Relaxed point defects in Sc7Ge2S6 (Fm-3m)

Each is one defect in a periodic cell, named by the atoms that it adds and removes. Nearby atoms may have rearranged, and its site needn't be the most stable one. Unless it was free, the lattice is the bulk crystal's, which may come from another functional.

One interstitial He atom (Ge8HeS24Sc28), relaxed in r2SCAN with the lattice free:
61
Lattice="0 10.6002 0 -10.6002 0 0 0 0 10.6002" pbc="T T T"
S -5.259 2.549 0.033
Sc -7.913 2.621 0.033
Sc -2.606 2.621 0.033
S -10.56 2.674 0.033
Sc -10.559 5.274 0.033
S -7.985 5.274 0.033
He -5.258 5.273 0.034
S -2.534 5.274 0.033
S -10.56 7.874 0.033
Sc -7.913 7.927 0.033
Sc -2.606 7.927 0.033
S -5.259 7.999 0.033
S -7.859 10.574 0.033
Sc -5.259 10.574 0.033
S -2.66 10.574 0.033
S -10.56 5.274 2.633
S -5.26 10.574 2.633
Sc -10.56 2.624 2.684
Ge -7.91 2.624 2.683
Sc -5.26 2.621 2.687
Ge -2.609 2.624 2.683
Sc -7.913 5.274 2.687
Sc -2.606 5.274 2.687
Sc -10.56 7.925 2.684
Ge -7.91 7.924 2.683
Sc -5.26 7.927 2.687
Ge -2.609 7.924 2.683
S -10.56 10.574 2.736
Sc -7.91 10.574 2.684
Sc -2.609 10.574 2.684
S -5.259 5.274 2.759
S -10.56 2.571 5.333
Sc -7.91 2.624 5.333
Sc -2.609 2.624 5.333
S -5.26 2.674 5.333
S -7.859 5.274 5.333
Sc -5.26 5.274 5.334
S -2.66 5.274 5.333
Sc -7.91 7.925 5.333
S -5.26 7.874 5.333
Sc -2.609 7.925 5.333
S -10.56 7.977 5.333
Sc -10.56 10.574 5.333
S -7.963 10.574 5.333
S -2.557 10.574 5.333
S -5.259 5.274 7.908
S -10.56 10.574 7.93
Sc -10.56 2.624 7.983
Ge -7.91 2.624 7.983
Sc -5.26 2.621 7.98
Ge -2.609 2.624 7.983
S -10.56 5.274 8.034
Sc -7.913 5.274 7.98
Sc -2.606 5.274 7.98
Sc -10.56 7.925 7.983
Ge -7.91 7.924 7.983
Sc -5.26 7.927 7.98
Ge -2.609 7.924 7.983
Sc -7.91 10.574 7.983
S -5.26 10.574 8.034
Sc -2.609 10.574 7.983
